Relaxed crystal structures

Nd6WO12 (R-3), relaxed in r2SCAN:
{"group": "R-3", "cell": {"a": 10.142, "c": 9.729}, "sites": [["Nd", "18f", 0.0464, 0.2571, 0.6453], ["W", "3a", 0, 0, 0], ["O", "18f", 0.0396, 0.1777, 0.8918], ["O", "18f", 0.0368, 0.2259, 0.4031]]}

Dy6WO12 (P21/c), relaxed in r2SCAN:
{"group": "P2_1/c", "cell": {"a": 8.411, "b": 10.639, "c": 11.605, "beta": 97.43}, "sites": [["W", "4e", 0.2862, 0.8751, 0.1696], ["Dy", "4e", 0.4223, 0.1277, 0.4069], ["Dy", "4e", 0.1411, 0.6084, 0.9638], ["Dy", "4e", 0.7436, 0.8688, 0.3217], ["Dy", "4e", 0.8228, 0.8757, 0.0292], ["Dy", "4e", 0.5967, 0.1556, 0.1293], ["Dy", "4e", 0.9864, 0.6078, 0.2672], ["O", "4e", 0.2655, 0.9779, 0.3091], ["O", "4e", 0.2943, 0.7794, 0.0291], ["O", "4e", 0.4849, 0.7812, 0.2292], ["O", "4e", 0.0907, 0.9525, 0.1016], ["O", "4e", 0.4064, 1.0049, 0.1178], ["O", "4e", 0.187, 0.7517, 0.2557], ["O", "4e", 0.7685, 0.0036, 0.1678], ["O", "4e", 0.8085, 0.7386, 0.1723], ["O", "4e", 0.639, 1.0057, 0.4445], ["O", "4e", 0.9447, 0.754, 0.912], ["O", "4e", 0.0546, 0.5131, 0.1138], ["O", "4e", 0.6225, 0.7533, 0.9563]]}

Lu6WO12 (P21/c), relaxed in r2SCAN:
{"group": "P2_1/c", "cell": {"a": 8.279, "b": 10.459, "c": 11.407, "beta": 97.53}, "sites": [["W", "4e", 0.288, 0.8737, 0.1681], ["Lu", "4e", 0.4191, 0.1253, 0.4081], ["Lu", "4e", 0.1416, 0.6077, 0.9688], ["Lu", "4e", 0.7451, 0.8663, 0.3205], ["Lu", "4e", 0.8257, 0.8718, 0.0311], ["Lu", "4e", 0.5963, 0.1552, 0.1321], ["Lu", "4e", 0.9903, 0.6063, 0.2691], ["O", "4e", 0.2698, 0.97, 0.3149], ["O", "4e", 0.2928, 0.7805, 0.0229], ["O", "4e", 0.4904, 0.775, 0.2262], ["O", "4e", 0.0898, 0.9554, 0.1018], ["O", "4e", 0.4122, 0.0054, 0.1217], ["O", "4e", 0.1872, 0.7436, 0.2486], ["O", "4e", 0.7659, 0.0006, 0.1658], ["O", "4e", 0.8124, 0.7343, 0.1727], ["O", "4e", 0.6377, 0.0062, 0.4391], ["O", "4e", 0.9484, 0.7542, 0.913], ["O", "4e", 0.0523, 0.5104, 0.1154], ["O", "4e", 0.6229, 0.7542, 0.9562]]}

Dy6MoO12 (P21/c), relaxed in r2SCAN:
{"group": "P2_1/c", "cell": {"a": 8.42, "b": 10.61, "c": 11.631, "beta": 97.59}, "sites": [["Mo", "4e", 0.285, 0.8741, 0.1683], ["Dy", "4e", 0.4195, 0.1261, 0.4055], ["Dy", "4e", 0.1405, 0.6085, 0.9633], ["Dy", "4e", 0.7421, 0.8689, 0.3212], ["Dy", "4e", 0.8256, 0.8746, 0.0302], ["Dy", "4e", 0.5972, 0.1571, 0.1318], ["Dy", "4e", 0.9841, 0.6057, 0.2664], ["O", "4e", 0.2575, 0.9792, 0.311], ["O", "4e", 0.2925, 0.7824, 0.0284], ["O", "4e", 0.4859, 0.7778, 0.228], ["O", "4e", 0.0919, 0.9536, 0.1004], ["O", "4e", 0.4103, 0.0047, 0.1304], ["O", "4e", 0.1881, 0.7536, 0.2562], ["O", "4e", 0.7692, 0.0043, 0.1671], ["O", "4e", 0.8109, 0.7398, 0.1724], ["O", "4e", 0.638, 0.0063, 0.4437], ["O", "4e", 0.9443, 0.7543, 0.911], ["O", "4e", 0.0567, 0.513, 0.1136], ["O", "4e", 0.6222, 0.755, 0.9574]]}

Dy6UO12 (P21/c), relaxed in r2SCAN:
{"group": "P2_1/c", "cell": {"a": 8.467, "b": 10.813, "c": 11.746, "beta": 97.48}, "sites": [["U", "4e", 0.2915, 0.8698, 0.1723], ["Dy", "4e", 0.4281, 0.1316, 0.4142], ["Dy", "4e", 0.1449, 0.6014, 0.9616], ["Dy", "4e", 0.7514, 0.8656, 0.3249], ["Dy", "4e", 0.8282, 0.8759, 0.0333], ["Dy", "4e", 0.5884, 0.144, 0.1159], ["Dy", "4e", 0.9885, 0.6103, 0.2679], ["O", "4e", 0.267, 0.9906, 0.3114], ["O", "4e", 0.3167, 0.7557, 0.0251], ["O", "4e", 0.4959, 0.7674, 0.2368], ["O", "4e", 0.0832, 0.9628, 0.104], ["O", "4e", 0.3953, -0.0063, 0.0797], ["O", "4e", 0.1932, 0.7505, 0.2735], ["O", "4e", 0.7637, 0.0008, 0.1713], ["O", "4e", 0.8147, 0.7411, 0.1746], ["O", "4e", 0.6367, -0.0023, 0.4432], ["O", "4e", 0.9528, 0.7521, 0.9165], ["O", "4e", 0.0546, 0.5162, 0.1141], ["O", "4e", 0.6321, 0.7578, 0.9563]]}

Dy6TeO12 (P21/c), relaxed in r2SCAN:
{"group": "P2_1/c", "cell": {"a": 8.403, "b": 10.677, "c": 11.573, "beta": 96.76}, "sites": [["Te", "4e", 0.2902, 0.8731, 0.1728], ["Dy", "4e", 0.431, 0.1316, 0.4088], ["Dy", "4e", 0.1425, 0.6057, 0.9583], ["Dy", "4e", 0.7463, 0.8695, 0.3251], ["Dy", "4e", 0.8256, 0.8763, 0.0318], ["Dy", "4e", 0.5922, 0.1446, 0.1142], ["Dy", "4e", 0.987, 0.6124, 0.2671], ["O", "4e", 0.2775, 0.9869, 0.3019], ["O", "4e", 0.3007, 0.7652, 0.037], ["O", "4e", 0.4857, 0.786, 0.2359], ["O", "4e", 0.0911, 0.9512, 0.1051], ["O", "4e", 0.3977, 0.993, 0.0874], ["O", "4e", 0.1901, 0.7565, 0.2678], ["O", "4e", 0.7691, 0.004, 0.1715], ["O", "4e", 0.8051, 0.7389, 0.1742], ["O", "4e", 0.641, 1.0014, 0.45], ["O", "4e", 0.9471, 0.7522, 0.9144], ["O", "4e", 0.0529, 0.5168, 0.1133], ["O", "4e", 0.6258, 0.7563, 0.957]]}

Dy6TeO12 (R-3), relaxed in r2SCAN:
{"group": "R-3", "cell": {"a": 9.774, "c": 9.315}, "sites": [["Dy", "18f", 0.0418, 0.2537, 0.6435], ["Te", "3a", 0, 0, 0], ["O", "18f", 0.0327, 0.2239, 0.4012], ["O", "18f", 0.0407, 0.1853, 0.8888]]}

Sm6ReO12 (P21/c), relaxed in r2SCAN:
{"group": "P2_1/c", "cell": {"a": 8.628, "b": 10.852, "c": 11.991, "beta": 97.48}, "sites": [["Re", "4e", 0.2893, 0.872, 0.1689], ["Sm", "4e", 0.4224, 0.1289, 0.407], ["Sm", "4e", 0.1438, 0.6092, 0.9664], ["Sm", "4e", 0.7421, 0.8673, 0.3211], ["Sm", "4e", 0.8335, 0.8764, 0.031], ["Sm", "4e", 0.5954, 0.1565, 0.1307], ["Sm", "4e", 0.9785, 0.6013, 0.2645], ["O", "4e", 0.2591, 0.975, 0.3092], ["O", "4e", 0.3078, 0.7789, 0.032], ["O", "4e", 0.4865, 0.7788, 0.2309], ["O", "4e", 0.0993, 0.9534, 0.1012], ["O", "4e", 0.4107, 0.9974, 0.1299], ["O", "4e", 0.1898, 0.7528, 0.2418], ["O", "4e", 0.7721, 0.0054, 0.1684], ["O", "4e", 0.8097, 0.7387, 0.1711], ["O", "4e", 0.6372, 0.0022, 0.4442], ["O", "4e", 0.9496, 0.7554, 0.908], ["O", "4e", 0.0565, 0.5112, 0.1122], ["O", "4e", 0.6285, 0.7594, 0.9567]]}

Ho6ReO12 (P21/c), relaxed in r2SCAN:
{"group": "P2_1/c", "cell": {"a": 8.357, "b": 10.545, "c": 11.606, "beta": 97.52}, "sites": [["Re", "4e", 0.2913, 0.8706, 0.1681], ["Ho", "4e", 0.422, 0.1294, 0.4101], ["Ho", "4e", 0.1444, 0.606, 0.9677], ["Ho", "4e", 0.7448, 0.8652, 0.3207], ["Ho", "4e", 0.8366, 0.8734, 0.0328], ["Ho", "4e", 0.5951, 0.1549, 0.1308], ["Ho", "4e", 0.9813, 0.6017, 0.266], ["O", "4e", 0.2626, 0.9756, 0.3115], ["O", "4e", 0.3081, 0.7731, 0.0265], ["O", "4e", 0.4928, 0.7718, 0.2303], ["O", "4e", 0.0967, 0.9571, 0.1001], ["O", "4e", 0.4183, -0.005, 0.125], ["O", "4e", 0.1887, 0.7476, 0.2425], ["O", "4e", 0.7712, 0.0034, 0.1666], ["O", "4e", 0.8127, 0.7368, 0.1715], ["O", "4e", 0.6361, 0.0008, 0.4406], ["O", "4e", 0.9533, 0.7546, 0.9097], ["O", "4e", 0.0551, 0.511, 0.1138], ["O", "4e", 0.6299, 0.7616, 0.9558]]}

Dy6ReO12 (P21/c), relaxed in r2SCAN:
{"group": "P2_1/c", "cell": {"a": 8.404, "b": 10.6, "c": 11.673, "beta": 97.52}, "sites": [["Re", "4e", 0.2908, 0.8709, 0.1682], ["Dy", "4e", 0.422, 0.1293, 0.4095], ["Dy", "4e", 0.1442, 0.6066, 0.9674], ["Dy", "4e", 0.7442, 0.8657, 0.3207], ["Dy", "4e", 0.8358, 0.874, 0.0324], ["Dy", "4e", 0.5952, 0.1553, 0.1309], ["Dy", "4e", 0.9807, 0.6016, 0.2657], ["O", "4e", 0.2617, 0.9756, 0.311], ["O", "4e", 0.3079, 0.7743, 0.0274], ["O", "4e", 0.4916, 0.7732, 0.2303], ["O", "4e", 0.097, 0.9564, 0.1003], ["O", "4e", 0.4167, 0.9956, 0.1259], ["O", "4e", 0.1888, 0.7486, 0.2425], ["O", "4e", 0.7713, 0.0038, 0.1669], ["O", "4e", 0.8121, 0.7372, 0.1714], ["O", "4e", 0.6363, 0.0011, 0.4413], ["O", "4e", 0.9525, 0.7548, 0.9093], ["O", "4e", 0.0554, 0.5111, 0.1135], ["O", "4e", 0.6296, 0.7611, 0.9559]]}

Dy6ReO12 (P21/c), relaxed in PBEsol:
{"group": "P2_1/c", "cell": {"a": 8.361, "b": 10.553, "c": 11.622, "beta": 97.57}, "sites": [["Re", "4e", 0.2909, 0.8712, 0.1683], ["Dy", "4e", 0.4219, 0.1293, 0.4099], ["Dy", "4e", 0.1442, 0.6066, 0.9675], ["Dy", "4e", 0.7448, 0.8655, 0.3208], ["Dy", "4e", 0.8348, 0.8746, 0.0319], ["Dy", "4e", 0.596, 0.1562, 0.1315], ["Dy", "4e", 0.9804, 0.6012, 0.2658], ["O", "4e", 0.2608, 0.9759, 0.3112], ["O", "4e", 0.3089, 0.774, 0.0273], ["O", "4e", 0.4921, 0.774, 0.2303], ["O", "4e", 0.0957, 0.9564, 0.0999], ["O", "4e", 0.4164, 0.9974, 0.1253], ["O", "4e", 0.1877, 0.7479, 0.2424], ["O", "4e", 0.7713, 0.0038, 0.1674], ["O", "4e", 0.8116, 0.7374, 0.171], ["O", "4e", 0.6364, 0.001, 0.4417], ["O", "4e", 0.9524, 0.755, 0.9091], ["O", "4e", 0.0559, 0.5107, 0.1133], ["O", "4e", 0.6297, 0.7603, 0.9552]]}

Dy6ReO12 (R-3), relaxed in r2SCAN:
{"group": "R-3", "cell": {"a": 9.754, "c": 9.283}, "sites": [["Dy", "18f", 0.0425, 0.2548, 0.644], ["Re", "3a", 0, 0, 0], ["O", "18f", 0.0333, 0.2235, 0.4006], ["O", "18f", 0.0388, 0.1847, 0.89]]}

Dy6ReO12 (P21/c), relaxed in r2SCAN:
{"group": "P2_1/c", "cell": {"a": 8.472, "b": 5.424, "c": 11.191, "beta": 100.16}, "sites": [["Re", "2a", 0, 0, 0], ["Dy", "4e", 0.1376, 0.487, 0.1809], ["Dy", "4e", 0.4604, 0.9733, 0.1481], ["Dy", "4e", 0.3054, 0.524, 0.9105], ["O", "4e", 0.9981, 0.1003, 0.1703], ["O", "4e", 0.1929, 0.8289, 0.0417], ["O", "4e", 0.1061, 0.314, 0.9779], ["O", "4e", 0.4789, 0.2587, 1.0041], ["O", "4e", 0.3307, 0.2318, 0.2587], ["O", "4e", 0.6624, 0.2183, 0.2336]]}
